Relaxed structures from a DFT study of interstitial O in amorphous In-Ga-Zn oxide (In:Ga:Zn = 2:1:2)

They can include metastable forms and reference structures, such as a clean host or a free molecule. Learned potentials proposed many of the starting structures, and made any amorphous part.

A periodic cell (Ga14In28O92Zn28), relaxed in r2SCAN:
162
Lattice="12.817 0 0 0 12.817 0 0 0 12.817" pbc="T T T"
Zn 6.21 0.843 0.049
Zn 8.325 7.934 0.036
In 3.501 1.835 0.14
O 2.143 5.984 0.144
Ga 3.206 7.506 0.11
O 2.245 9.025 0.215
Ga 0.703 12.804 0.177
O 5.854 9 0.42
O 8.767 9.673 0.668
Zn 10.704 11.027 0.653
O 6.976 11.907 0.667
O 7.588 6.25 0.816
O 11.928 9.498 0.81
O 2.296 3.4 0.881
O 11.93 12.539 0.963
Zn 10.975 7.832 1.133
O 2.156 0.58 1.16
O 12.211 2.83 1.17
O 4.131 11.188 1.278
O 9.14 1.401 1.408
O 5.184 1.819 1.418
Zn 11.012 4.431 1.395
Zn 5.861 7.287 1.412
Ga 5.828 10.543 1.411
O 12.027 6.133 1.455
Zn 11.125 1.255 1.691
Zn 2.985 5.119 1.755
O 3.923 7.128 1.817
Zn 8.254 12.468 2.021
Ga 1.018 3.012 2.079
Ga 2.896 12.083 2.235
Zn 0.154 9.683 2.407
O 9.754 11.243 2.506
O 9.715 7.932 2.59
O 1.304 11.227 2.553
Ga 5.529 3.003 2.739
Ga 8.831 9.596 2.683
O 4.431 4.485 2.833
In 8.106 5.631 2.793
O 7.019 10.193 2.768
O 7.239 3.671 2.882
O 9.879 4.206 2.957
O 1.309 4.704 3.058
In 0.259 6.452 3.246
O 1.135 8.249 3.207
O 6.443 7.048 3.305
Zn 3.08 8.332 3.286
In 8.768 2.277 3.394
O 10.689 1.201 3.61
O 1.269 2.06 3.633
O 7.726 0.409 3.69
O 4.3 9.692 3.892
O 3.012 12.563 4.005
O 12.122 10.376 4.136
In 10.714 11.975 4.231
In 4.863 5.906 4.266
Ga 0.974 11.66 4.309
O 5.299 2.211 4.402
In 6.311 9.084 4.354
Zn 12.326 1.721 4.529
Zn 10.104 7.659 4.483
O 8.915 6.09 4.731
O 8.665 9.238 4.661
In 3.346 1.667 4.804
Zn 1.12 3.874 4.829
O 11.781 6.082 4.796
O 3.261 7.025 4.795
In 10.303 4.48 5.034
Ga 7.488 12.248 5.221
O 12.59 12.766 5.175
In 3.836 11.079 5.429
O 8.745 2.946 5.463
O 12.141 3.369 5.461
O 6.142 10.996 5.549
Zn 6.662 3.104 5.561
O 6.257 5.096 5.551
O 1.719 10.658 5.639
O 9.278 11.849 5.75
O 2.621 3.302 5.788
Zn 7.519 6.658 5.874
In 12.803 9.471 5.958
O 6.191 8.025 6.112
O 10.992 8.261 6.11
O 3.848 0.273 6.432
O 7.288 0.716 6.533
In 9.599 9.851 6.561
O 0.922 7.794 6.731
In 3.039 7.623 6.792
In 12.121 6.465 6.904
O 3.83 9.659 7.106
In 9.068 1.512 7.164
O 11.093 1.566 7.201
O 10.665 4.783 7.179
O 11.539 10.773 7.161
Zn 12.134 12.693 7.182
O 5.825 3.029 7.349
O 3.824 5.768 7.346
Ga 11.931 3.241 7.446
In 5.96 9.698 7.442
In 5.508 0.941 7.546
O 0.564 4.585 7.504
In 5.804 5.125 7.631
In 2.637 4.091 7.711
O 7.758 6.101 7.802
Zn 2.579 0.671 7.878
O 8.053 9.847 7.954
O 0.746 0.568 8.203
O 5.804 11.669 8.371
O 3.329 2.34 8.56
In 9.162 4.732 8.612
O 10.007 8.168 8.629
O 8.536 2.837 8.698
O 2.767 7.855 8.989
O 5.86 8.285 9.013
In 2.916 9.999 9.031
O 12.317 6.524 9.083
In 7.929 7.807 9.129
Zn 11.794 10.318 9.055
Zn 7.7 11.415 9.087
O 8.873 0.124 9.258
O 2.959 12.12 9.318
O 11.979 3.4 9.36
O 0.842 9.902 9.411
Ga 0.333 4.872 9.522
O 5.85 1.247 9.616
O 5.314 5.013 9.623
Zn 0.928 7.889 9.579
O 2.198 4.996 9.727
O 10.409 9.131 9.739
Zn 3.841 6.356 9.821
In 4.802 3.032 9.872
Zn 7.74 1.649 9.979
O 11.705 12.024 9.95
In 0.945 12.454 10.073
O 9.221 5.9 10.258
In 4.966 12.13 10.284
In 10.911 7.218 10.567
Ga 10.189 12.753 10.584
O 4.097 10.205 10.808
O 6.847 10.967 10.832
O 7.696 8.302 11.102
In 5.659 8.795 11.077
O 10.378 1.579 11.441
In 12.094 2.737 11.443
O 0.024 7.766 11.38
O 0.16 4.624 11.478
O 4.342 7.204 11.532
O 0.713 1.212 11.557
O 3.829 3.316 11.598
Zn 2.291 4.433 11.715
O 7.467 1.932 11.855
O 4.531 0.281 12.013
O 1.283 11.353 11.965
O 9.599 11.693 11.963
Zn 8.842 5.497 12.168
Zn 0.533 9.471 12.224
Ga 8.006 10.839 12.232
O 10.099 7.045 12.452
Zn 3.146 10.651 12.457
Ga 9.069 2.276 12.606
Zn 0.26 6.253 12.623
O 9.817 3.947 12.715

A periodic cell (Ga14In28O92Zn28), relaxed in HSE06:
162
Lattice="12.817 0 0 0 12.817 0 0 0 12.817" pbc="T T T"
Zn 6.232 0.886 0.04
Zn 8.29 7.969 -0.001
O 2.136 5.957 0.145
Ga 3.198 7.475 0.105
In 3.51 1.817 0.16
O 2.246 8.993 0.207
Ga 0.724 12.788 0.17
O 5.866 8.996 0.408
O 8.743 9.688 0.649
Zn 10.734 11.046 0.676
O 6.962 11.936 0.691
O 11.931 9.502 0.832
O 2.313 3.374 0.914
O 7.584 6.274 0.864
O 11.966 12.551 0.984
O 2.184 0.543 1.147
Zn 10.951 7.837 1.114
O 12.216 2.848 1.203
O 4.134 11.174 1.282
O 9.142 1.418 1.406
O 5.206 1.867 1.393
Zn 10.998 4.426 1.396
O 12.012 6.137 1.439
Zn 5.865 7.281 1.422
Ga 5.833 10.538 1.396
Zn 11.132 1.271 1.673
Zn 2.983 5.106 1.763
O 3.925 7.123 1.806
Zn 8.258 12.496 2.039
Ga 1.014 3.027 2.095
Ga 2.907 12.067 2.253
Zn 0.166 9.676 2.43
O 9.745 11.248 2.5
O 9.737 7.972 2.597
O 1.32 11.218 2.579
Ga 5.524 3.02 2.737
Ga 8.826 9.603 2.679
O 4.448 4.51 2.837
In 8.094 5.63 2.805
O 7.01 10.181 2.759
O 7.231 3.68 2.945
O 9.87 4.219 2.978
O 1.301 4.722 3.064
In 0.225 6.446 3.228
O 1.136 8.213 3.179
O 6.433 7.063 3.331
Zn 3.08 8.32 3.295
In 8.787 2.293 3.384
O 10.686 1.196 3.597
O 1.267 2.071 3.64
O 7.727 0.442 3.701
O 4.29 9.697 3.915
O 3.022 12.572 4.016
O 12.127 10.381 4.153
In 10.726 11.979 4.203
In 4.869 5.923 4.261
Ga 0.966 11.659 4.319
O 5.277 2.209 4.38
In 6.3 9.101 4.354
Zn 12.319 1.728 4.51
Zn 10.087 7.675 4.492
O 8.899 6.102 4.733
O 8.661 9.248 4.653
In 3.357 1.657 4.838
Zn 1.128 3.868 4.825
O 11.769 6.106 4.792
O 3.295 7.041 4.823
In 10.3 4.508 5.029
Ga 7.508 12.256 5.215
O 12.581 12.771 5.161
O 8.749 2.965 5.446
O 12.131 3.383 5.44
In 3.818 11.083 5.435
Zn 6.653 3.135 5.502
O 6.142 11.024 5.541
O 6.229 5.12 5.569
O 1.708 10.669 5.649
O 9.295 11.832 5.696
O 2.622 3.294 5.792
Zn 7.498 6.661 5.886
In 12.791 9.496 5.986
O 6.232 8.081 6.121
O 10.987 8.28 6.128
O 3.864 0.271 6.456
In 9.594 9.871 6.526
O 7.341 0.671 6.574
O 0.922 7.813 6.705
In 3.036 7.638 6.801
In 12.132 6.483 6.889
In 9.074 1.58 7.125
O 3.829 9.678 7.108
O 11.091 1.588 7.19
O 10.664 4.796 7.167
O 11.52 10.779 7.171
Zn 12.131 12.707 7.165
O 5.832 2.998 7.285
Ga 11.934 3.27 7.405
O 3.825 5.785 7.38
In 5.964 9.757 7.418
In 5.546 0.929 7.534
O 0.57 4.622 7.458
In 5.789 5.069 7.636
In 2.628 4.113 7.694
O 7.723 6.096 7.833
Zn 2.593 0.668 7.928
O 8.073 9.864 7.934
O 0.759 0.466 8.22
O 5.836 11.682 8.4
O 3.3 2.371 8.545
In 9.153 4.744 8.588
O 8.528 2.853 8.664
O 9.956 8.122 8.683
O 2.751 7.873 8.976
O 5.839 8.384 8.992
In 2.939 9.992 9.041
O 12.332 6.537 9.06
In 7.869 7.855 9.067
Zn 11.758 10.318 9.063
Zn 7.732 11.411 9.108
O 8.879 0.125 9.32
O 12.068 3.37 9.305
O 2.985 12.101 9.345
O 0.846 9.936 9.396
Ga 0.34 4.889 9.492
O 5.839 1.258 9.598
O 5.286 4.954 9.61
Zn 0.914 7.919 9.579
O 2.191 4.995 9.713
O 10.393 9.082 9.731
Zn 3.819 6.333 9.798
In 4.751 2.996 9.886
Zn 7.739 1.664 9.955
O 11.691 11.989 10.02
In 0.943 12.36 10.073
O 9.404 5.725 10.293
In 4.983 12.114 10.294
In 10.909 7.176 10.562
Ga 10.198 12.78 10.624
O 4.12 10.201 10.817
O 6.905 10.87 10.852
O 7.564 7.925 11.069
In 5.653 8.755 11.079
In 12.161 2.692 11.343
O 10.41 1.629 11.447
O 0.155 4.595 11.45
O 0.01 7.746 11.375
O 0.728 1.163 11.532
O 4.301 7.197 11.503
O 3.775 3.27 11.592
Zn 2.272 4.418 11.711
O 7.5 1.935 11.836
O 4.575 0.305 11.995
O 1.287 11.324 11.977
O 9.604 11.776 12.039
Zn 8.809 5.531 12.163
Zn 0.525 9.44 12.255
Ga 8.019 10.925 12.28
O 10.063 7.095 12.43
Zn 3.146 10.613 12.464
Ga 9.08 2.307 12.607
Zn 0.255 6.225 12.613
O 9.721 3.986 12.809

A periodic cell (Ga14In28O92Zn28, charge -1, net moment 1 μB), relaxed in r2SCAN:
162
Lattice="12.817 0 0 0 12.817 0 0 0 12.817" pbc="T T T"
Zn 8.393 7.886 0.017
Ga 3.211 7.498 0.109
In 3.516 1.812 0.202
O 2.143 5.981 0.161
O 2.255 9.021 0.19
Ga 0.692 12.791 0.173
O 5.851 8.982 0.373
Zn 10.666 10.998 0.626
O 7.038 11.853 0.556
O 8.809 9.636 0.684
O 7.598 6.252 0.811
O 11.921 9.487 0.835
O 2.311 3.381 0.956
O 11.92 12.507 0.965
Zn 10.984 7.808 1.139
O 2.161 0.531 1.156
O 12.225 2.824 1.234
O 4.16 11.186 1.224
Ga 5.872 10.557 1.317
O 9.142 1.389 1.406
O 5.242 1.795 1.405
Zn 11.038 4.43 1.424
Zn 5.858 7.302 1.408
O 12.053 6.127 1.502
Zn 11.133 1.241 1.685
Zn 2.965 5.135 1.784
O 3.917 7.146 1.83
Zn 8.226 12.442 1.977
Ga 1.019 3.03 2.15
Ga 2.923 12.03 2.224
Zn 0.139 9.681 2.431
O 9.749 11.249 2.493
O 9.68 7.887 2.577
O 1.334 11.19 2.56
Ga 5.544 3.01 2.714
Ga 8.821 9.593 2.652
O 7 10.202 2.718
O 4.449 4.5 2.812
In 8.111 5.675 2.817
O 7.246 3.698 2.883
O 9.874 4.244 2.965
O 1.303 4.721 3.124
O 1.114 8.239 3.228
In 0.216 6.451 3.346
O 6.429 7.07 3.29
Zn 3.053 8.337 3.31
In 8.776 2.291 3.377
O 7.709 0.431 3.643
O 10.705 1.236 3.605
O 1.3 2.055 3.683
O 4.277 9.694 3.902
O 3.03 12.55 3.984
O 12.148 10.422 4.133
In 10.742 12.01 4.185
In 4.839 5.934 4.254
In 6.309 9.117 4.328
Ga 1.005 11.695 4.304
O 5.306 2.211 4.373
Zn 10.072 7.671 4.471
Zn 12.324 1.752 4.576
O 8.63 9.266 4.606
In 3.347 1.67 4.767
O 8.883 6.107 4.771
O 3.216 7.016 4.821
Zn 1.148 3.889 4.921
O 11.691 6.184 4.881
In 10.308 4.51 5.055
Ga 7.474 12.3 5.192
O 12.61 12.79 5.178
O 8.738 2.973 5.438
O 12.145 3.421 5.444
In 3.855 11.075 5.449
Zn 6.658 3.174 5.5
O 6.211 5.137 5.547
O 6.155 11.014 5.528
O 1.735 10.697 5.657
O 9.278 11.903 5.674
O 2.714 3.334 5.779
Zn 7.494 6.671 5.932
O 10.954 8.443 6.025
In 12.815 9.539 5.981
O 6.191 8.069 6.09
O 3.846 0.276 6.404
In 9.579 9.964 6.473
O 7.301 0.708 6.558
In 2.934 7.58 6.825
O 0.802 7.802 6.787
In 11.771 6.704 7.073
O 3.829 9.617 7.12
In 9.038 1.619 7.181
O 11.077 1.597 7.171
O 10.671 4.765 7.2
O 11.537 10.83 7.171
Zn 12.113 12.727 7.223
O 5.899 3.046 7.297
O 3.792 5.76 7.405
In 5.488 1.003 7.523
Ga 11.922 3.243 7.491
In 5.976 9.676 7.452
O 0.632 4.361 7.607
In 5.783 5.112 7.662
Zn 2.573 0.632 7.846
In 2.693 4.009 7.751
O 7.643 6.118 7.832
O 8.131 9.849 7.952
O 0.75 0.64 8.206
O 5.777 11.669 8.3
O 10.027 7.337 8.367
O 3.467 2.25 8.532
In 9.154 4.897 8.632
O 8.579 2.95 8.724
O 2.763 7.838 9.02
O 6.018 8.29 9.049
In 2.89 9.99 9.02
Zn 7.676 11.494 9.009
O 12.423 6.461 9.141
Zn 11.725 10.278 9.071
O 8.878 0.18 9.213
In 8.123 7.921 9.15
O 2.935 12.107 9.306
O 11.867 3.428 9.432
O 0.816 9.9 9.383
Ga 0.368 4.795 9.533
O 5.906 1.243 9.595
Zn 0.924 7.889 9.623
O 5.272 4.947 9.652
O 2.239 4.907 9.773
O 10.393 9.133 9.783
O 11.695 12.063 9.837
Zn 3.796 6.284 9.851
Zn 7.779 1.724 9.963
In 4.817 2.975 9.972
In 0.923 12.463 10.06
In 4.968 12.135 10.241
O 9.001 5.951 10.37
In 10.879 7.218 10.495
Ga 10.173 12.715 10.545
O 6.827 11.095 10.75
O 4.104 10.198 10.778
In 5.662 8.785 11.05
O 7.827 8.678 11.156
O 0.002 7.763 11.404
O 10.365 1.498 11.477
In 12.032 2.738 11.464
O 0.198 4.578 11.524
O 4.356 7.19 11.527
O 0.668 1.204 11.564
O 3.823 3.299 11.668
O 7.458 1.979 11.846
Zn 2.264 4.386 11.775
O 9.626 11.539 11.841
O 1.263 11.342 11.948
O 4.531 0.317 11.961
Ga 8.047 10.606 12.042
Zn 8.86 5.432 12.223
Zn 0.515 9.457 12.244
O 10.154 6.99 12.442
Zn 3.137 10.647 12.419
Ga 9.067 2.251 12.604
Zn 0.245 6.247 12.629
O 9.899 3.893 12.701
Zn 6.238 0.785 12.812

A periodic cell (Ga14In28O92Zn28, charge -1, net moment 1 μB), relaxed in HSE06:
162
Lattice="12.817 0 0 0 12.817 0 0 0 12.817" pbc="T T T"
Zn 8.38 7.897 0.006
O 2.143 5.964 0.146
Ga 3.215 7.476 0.093
In 3.522 1.803 0.213
O 2.264 8.996 0.156
Ga 0.708 12.783 0.168
O 5.852 8.986 0.369
Zn 10.686 11.003 0.638
O 7.034 11.865 0.577
O 8.783 9.641 0.684
O 7.599 6.258 0.831
O 11.932 9.486 0.843
O 2.329 3.365 0.988
O 11.941 12.515 0.967
O 2.179 0.513 1.149
Zn 10.975 7.809 1.12
O 4.16 11.183 1.233
O 12.231 2.832 1.282
Ga 5.874 10.557 1.316
O 9.146 1.402 1.41
O 5.255 1.832 1.381
Zn 11.03 4.417 1.426
Zn 5.855 7.307 1.415
O 12.044 6.123 1.487
Zn 11.142 1.245 1.681
Zn 2.965 5.129 1.782
O 3.912 7.145 1.816
Zn 8.234 12.454 1.99
Ga 1.024 3.043 2.169
Ga 2.928 12.027 2.239
Zn 0.152 9.676 2.443
O 9.75 11.248 2.492
O 9.703 7.923 2.574
O 1.345 11.188 2.578
Ga 5.531 3.021 2.709
Ga 8.817 9.597 2.653
O 6.992 10.191 2.719
O 4.469 4.529 2.807
In 8.086 5.658 2.823
O 7.236 3.691 2.934
O 9.858 4.248 2.974
O 1.294 4.736 3.136
O 1.112 8.205 3.203
In 0.183 6.444 3.33
O 6.422 7.071 3.3
Zn 3.05 8.327 3.322
In 8.789 2.291 3.378
O 10.7 1.218 3.602
O 7.715 0.444 3.657
O 1.301 2.067 3.699
O 4.272 9.694 3.925
O 3.029 12.553 3.999
O 12.157 10.422 4.144
In 4.841 5.949 4.249
In 10.752 11.999 4.174
In 6.304 9.134 4.335
Ga 1.007 11.69 4.315
O 5.271 2.212 4.35
Zn 10.048 7.678 4.468
Zn 12.314 1.754 4.562
O 8.623 9.265 4.604
In 3.343 1.662 4.798
O 8.864 6.109 4.761
O 3.243 7.029 4.848
Zn 1.142 3.887 4.924
O 11.681 6.193 4.876
In 10.3 4.531 5.046
Ga 7.497 12.291 5.193
O 12.608 12.79 5.165
O 8.744 2.983 5.428
Zn 6.644 3.191 5.449
O 12.124 3.428 5.434
O 6.156 11.03 5.528
In 3.849 11.072 5.46
O 6.182 5.145 5.555
O 9.293 11.864 5.639
O 1.733 10.691 5.66
O 2.695 3.316 5.796
Zn 7.473 6.664 5.938
O 10.949 8.45 6.023
In 12.808 9.549 5.991
O 6.216 8.103 6.092
O 3.864 0.273 6.421
In 9.572 9.955 6.469
O 7.355 0.668 6.588
In 2.926 7.582 6.837
O 0.791 7.813 6.784
In 11.747 6.731 7.073
O 3.832 9.623 7.13
O 11.073 1.614 7.17
In 9.042 1.668 7.165
O 5.907 3.01 7.246
O 10.655 4.792 7.194
O 11.533 10.831 7.167
Zn 12.12 12.74 7.202
O 3.793 5.764 7.428
In 5.53 0.976 7.508
Ga 11.911 3.27 7.461
In 5.981 9.688 7.453
O 0.626 4.375 7.589
In 2.676 4.027 7.747
In 5.773 5.058 7.659
O 7.616 6.098 7.838
Zn 2.6 0.636 7.889
O 8.138 9.852 7.948
O 0.767 0.566 8.214
O 5.793 11.665 8.315
O 10.012 7.395 8.388
O 3.437 2.285 8.533
In 9.137 4.902 8.62
O 8.577 2.96 8.714
O 2.755 7.847 9.01
O 6.017 8.312 9.046
In 2.909 9.986 9.029
Zn 7.696 11.488 9.021
O 12.401 6.467 9.127
In 8.098 7.915 9.139
Zn 11.748 10.306 9.059
O 8.888 0.177 9.253
O 2.958 12.095 9.33
O 11.884 3.423 9.399
O 0.838 9.912 9.383
Ga 0.357 4.808 9.512
O 5.895 1.25 9.574
O 5.259 4.896 9.636
Zn 0.914 7.895 9.615
O 2.217 4.924 9.763
Zn 3.802 6.274 9.829
O 10.421 9.156 9.809
O 11.702 12.055 9.89
Zn 7.777 1.718 9.952
In 4.78 2.944 9.977
In 0.934 12.42 10.063
In 4.985 12.128 10.248
O 9.025 5.931 10.356
In 10.862 7.222 10.483
Ga 10.179 12.718 10.573
O 4.125 10.194 10.778
O 6.841 11.103 10.767
In 5.667 8.776 11.05
O 7.812 8.655 11.134
In 12.07 2.698 11.386
O 12.806 7.744 11.393
O 0.683 1.181 11.55
O 10.388 1.514 11.49
O 0.186 4.546 11.506
O 4.362 7.184 11.511
O 3.775 3.261 11.653
O 7.482 1.976 11.837
Zn 2.248 4.377 11.759
O 4.553 0.34 11.945
O 9.625 11.559 11.877
O 1.273 11.332 11.953
Ga 8.045 10.636 12.068
Zn 8.853 5.442 12.216
Zn 0.515 9.434 12.252
O 10.136 7.01 12.421
Zn 3.144 10.627 12.422
Ga 9.078 2.261 12.607
Zn 0.243 6.223 12.614
O 9.857 3.909 12.734
Zn 6.251 0.8 12.805

A periodic cell (Ga14In28O92Zn28, charge -1, net moment 1 μB), relaxed in HSE06:
162
Lattice="12.817 0 0 0 12.817 0 0 0 12.817" pbc="T T T"
Zn 6.241 0.905 0.005
Ga 3.191 7.461 0.087
In 3.502 1.803 0.199
O 9.629 3.975 0.217
O 2.115 5.954 0.157
O 2.239 8.979 0.178
Ga 0.73 12.778 0.163
O 5.893 8.976 0.354
O 8.735 9.689 0.613
Zn 10.744 11.06 0.669
O 6.961 11.946 0.654
O 11.924 9.513 0.845
O 7.581 6.296 0.876
O 2.328 3.365 0.988
O 11.982 12.556 1.001
O 2.195 0.504 1.148
Zn 10.942 7.836 1.086
O 4.141 11.149 1.239
O 12.232 2.863 1.299
Ga 5.845 10.525 1.333
O 9.139 1.389 1.413
O 5.23 1.876 1.374
Zn 5.867 7.277 1.41
Zn 11.025 4.431 1.463
O 12.016 6.148 1.463
Zn 11.136 1.284 1.663
Zn 2.962 5.128 1.78
O 3.922 7.144 1.795
Zn 8.23 12.498 2.04
Ga 1.027 3.052 2.173
Ga 2.924 12.019 2.242
Zn 0.155 9.665 2.443
O 9.737 11.26 2.472
O 9.73 7.977 2.578
Ga 8.822 9.61 2.639
O 1.336 11.187 2.578
Ga 5.52 3.04 2.716
O 7.001 10.191 2.713
O 4.456 4.539 2.819
In 8.092 5.648 2.811
O 7.225 3.696 2.954
O 9.867 4.247 3.029
O 1.293 4.749 3.129
O 1.131 8.203 3.179
In 0.178 6.457 3.291
O 6.413 7.084 3.326
Zn 3.07 8.325 3.299
In 8.798 2.317 3.369
O 10.698 1.22 3.592
O 7.708 0.475 3.691
O 1.314 2.069 3.694
O 4.293 9.699 3.906
O 3.03 12.553 3.998
O 12.133 10.403 4.149
In 10.75 12.005 4.155
O 5.263 2.198 4.338
In 4.849 5.949 4.258
In 6.32 9.115 4.328
Ga 0.987 11.678 4.309
Zn 12.328 1.751 4.52
Zn 10.052 7.693 4.481
O 8.646 9.289 4.601
In 3.345 1.658 4.813
O 8.862 6.128 4.756
O 11.692 6.196 4.847
O 3.267 7.051 4.841
Zn 1.146 3.915 4.916
In 10.291 4.543 5.058
O 12.596 12.787 5.149
Ga 7.514 12.299 5.209
O 8.725 2.992 5.423
Zn 6.632 3.164 5.443
O 12.132 3.416 5.408
In 3.826 11.075 5.432
O 6.159 11.045 5.528
O 6.179 5.125 5.564
O 1.716 10.683 5.645
O 9.31 11.87 5.633
O 2.691 3.321 5.786
Zn 7.464 6.632 5.941
In 12.792 9.546 6.006
O 6.274 8.123 6.106
O 10.944 8.4 6.098
O 3.873 0.259 6.435
In 9.586 9.958 6.456
O 7.384 0.652 6.618
O 0.827 7.823 6.734
In 2.948 7.61 6.823
In 11.86 6.652 7.023
In 9.057 1.707 7.135
O 3.826 9.662 7.102
O 11.085 1.619 7.16
O 5.825 2.963 7.214
O 10.675 4.775 7.172
O 11.52 10.825 7.189
Zn 12.109 12.74 7.171
Ga 11.959 3.288 7.392
O 3.803 5.788 7.426
In 5.975 9.772 7.396
In 5.554 0.927 7.523
O 0.616 4.549 7.458
In 2.65 4.069 7.716
In 5.756 5 7.657
Zn 2.607 0.63 7.912
O 7.577 6.044 7.866
O 8.15 9.872 7.931
O 0.775 0.445 8.206
O 5.862 11.68 8.386
O 3.333 2.317 8.546
O 9.888 7.281 8.495
O 8.52 2.989 8.648
In 9.179 4.936 8.633
O 2.735 7.873 8.989
In 7.963 7.924 8.981
O 5.907 8.429 8.964
In 2.949 9.984 9.036
O 12.424 6.518 9.081
Zn 11.709 10.318 9.087
Zn 7.763 11.45 9.085
O 8.878 0.183 9.335
O 12.131 3.324 9.291
O 3.008 12.087 9.346
O 0.843 9.972 9.386
Ga 0.373 4.862 9.467
O 5.873 1.25 9.59
O 5.235 4.875 9.628
Zn 0.903 7.942 9.62
O 2.216 4.946 9.733
Zn 3.791 6.281 9.789
Zn 7.764 1.775 9.925
In 4.724 2.929 9.95
O 10.398 9.167 9.874
O 11.682 12.037 9.992
In 0.945 12.33 10.056
In 5.014 12.095 10.288
O 9.723 5.329 10.504
In 10.834 7.158 10.469
Ga 10.198 0.005 10.625
O 4.156 10.179 10.804
O 6.945 10.853 10.82
O 7.581 7.782 10.993
In 5.687 8.694 11.034
In 12.174 2.683 11.288
O 12.788 7.744 11.381
O 0.732 1.147 11.527
O 10.415 1.66 11.48
O 0.185 4.564 11.463
O 4.291 7.178 11.48
O 3.74 3.251 11.636
Zn 2.245 4.402 11.739
O 7.511 1.958 11.82
O 4.584 0.333 11.961
O 1.279 11.308 11.971
O 9.623 11.804 12.038
Zn 8.86 5.512 12.22
Zn 0.499 9.419 12.257
Ga 8.042 10.947 12.256
O 10.055 7.13 12.399
Zn 3.14 10.584 12.425
Ga 9.071 2.321 12.635
Zn 0.22 6.22 12.597
Zn 8.285 7.974 12.747

A periodic cell (Ga14In28O92Zn28, charge -2), relaxed in r2SCAN:
162
Lattice="12.817 0 0 0 12.817 0 0 0 12.817" pbc="T T T"
Ga 3.129 7.576 0.095
O 2.126 9.086 0.082
Ga 0.681 12.786 0.078
In 3.486 1.793 0.209
O 2.198 5.957 0.181
O 5.911 9.029 0.374
Zn 10.684 10.88 0.468
O 7.013 11.851 0.607
O 8.875 9.646 0.669
O 7.636 6.307 0.838
O 11.907 12.444 0.833
O 11.921 9.407 0.9
O 2.309 3.339 0.992
O 2.136 0.443 1.116
Zn 10.953 7.726 1.101
O 12.209 2.773 1.241
O 4.096 11.124 1.189
O 9.161 1.37 1.402
O 5.239 1.81 1.371
Zn 11.038 4.391 1.447
Zn 5.885 7.314 1.374
Ga 5.833 10.559 1.38
O 12.05 6.081 1.5
Zn 11.148 1.132 1.676
Zn 2.998 5.105 1.749
O 3.958 7.225 1.749
Zn 8.276 12.401 1.983
Ga 1 2.988 2.162
Ga 2.894 11.99 2.249
Zn 0.139 9.651 2.472
O 9.801 11.215 2.5
O 9.729 7.854 2.607
Ga 5.59 3.037 2.656
O 4.506 4.539 2.744
Ga 8.885 9.559 2.652
O 7.056 10.169 2.724
O 1.31 11.198 2.735
O 7.301 3.701 2.799
In 8.162 5.706 2.816
O 9.898 4.215 2.987
O 1.221 8.171 2.988
O 1.304 4.67 3.141
Zn 3.127 8.352 3.233
In 0.281 6.449 3.324
O 6.463 7.088 3.281
In 8.805 2.271 3.363
O 7.754 0.401 3.65
O 10.723 1.158 3.59
O 1.283 1.98 3.678
O 4.341 9.707 3.854
O 3.397 12.572 3.881
In 4.908 5.918 4.233
In 10.714 11.923 4.239
O 5.33 2.285 4.329
In 6.35 9.098 4.333
O 12.134 10.267 4.327
Ga 0.815 11.496 4.465
Zn 12.313 1.682 4.602
Zn 10.174 7.691 4.562
O 8.742 9.23 4.647
In 3.398 1.654 4.71
O 3.313 7.046 4.72
O 8.935 6.125 4.762
O 11.714 6.169 4.813
Zn 1.133 3.816 4.913
In 10.295 4.5 5.071
Ga 7.519 12.276 5.205
O 12.514 12.727 5.274
O 8.739 2.963 5.416
O 12.125 3.38 5.445
In 3.911 11.099 5.393
Zn 6.681 3.151 5.478
O 6.282 5.109 5.501
O 6.212 10.989 5.542
O 9.278 11.834 5.729
O 2.639 3.196 5.828
O 1.777 10.735 5.794
Zn 7.542 6.663 5.918
O 6.231 8.058 6.1
O 11 8.317 6.315
O 3.893 0.295 6.378
O 7.322 0.719 6.536
O 0.967 7.648 6.499
In 0.082 9.534 6.47
In 9.595 9.9 6.573
In 3.071 7.585 6.728
In 12.054 6.494 6.96
O 3.924 9.638 7.048
O 11.023 1.641 7.209
In 8.993 1.7 7.221
O 10.658 4.782 7.207
O 3.84 5.701 7.189
O 5.903 3.01 7.275
O 11.433 10.854 7.351
Zn 12.006 12.777 7.363
In 5.525 0.971 7.52
Ga 11.907 3.263 7.5
O 0.585 4.479 7.544
In 6.052 9.662 7.473
In 5.811 5.07 7.621
Zn 2.566 0.729 7.702
In 2.668 4.069 7.736
O 7.652 6.073 7.769
O 0.748 0.856 8.087
O 8.157 9.823 8.067
O 5.79 11.677 8.309
O 3.381 2.31 8.572
O 0.811 9.691 8.678
O 8.604 3.034 8.757
In 9.221 5.018 8.78
O 9.888 7.194 8.929
O 2.886 7.858 8.916
In 2.886 10.052 8.874
O 12.466 6.548 9.045
O 5.92 8.281 9.095
Zn 7.681 11.483 9.071
O 8.833 0.217 9.229
O 2.884 12.174 9.193
Zn 11.856 10.465 9.254
O 11.881 3.493 9.434
In 7.895 7.62 9.355
Zn 1.075 7.817 9.541
O 5.89 1.277 9.593
Ga 0.345 4.883 9.55
O 5.159 4.966 9.571
O 2.217 4.997 9.731
O 11.742 12.382 9.709
Zn 3.853 6.383 9.866
In 0.985 0.014 9.996
Zn 7.765 1.815 9.972
In 4.78 2.998 9.959
In 4.919 12.176 10.209
O 8.16 5.681 10.443
In 11.088 7.619 10.545
Ga 10.165 12.778 10.53
O 4.014 10.258 10.693
O 6.742 11.106 10.793
O 11.451 9.628 10.864
In 5.619 8.921 11.077
O 7.827 8.763 11.175
O 0.293 7.574 11.35
O 10.36 1.552 11.474
In 11.987 2.816 11.505
O 0.237 4.579 11.524
O 4.319 7.301 11.534
O 0.715 1.358 11.602
O 3.805 3.296 11.674
Zn 2.286 4.418 11.72
O 1.24 11.436 11.725
O 9.537 11.658 11.837
O 4.506 0.325 11.948
O 7.453 1.971 11.863
Zn 0.313 9.457 12.09
Ga 8.009 10.638 12.074
Zn 8.799 5.407 12.166
O 10.157 6.959 12.305
Zn 3.039 10.69 12.35
Ga 9.06 2.264 12.622
O 9.906 3.912 12.703
Zn 0.284 6.194 12.683
Zn 6.228 0.769 12.807
Zn 8.417 7.896 12.793
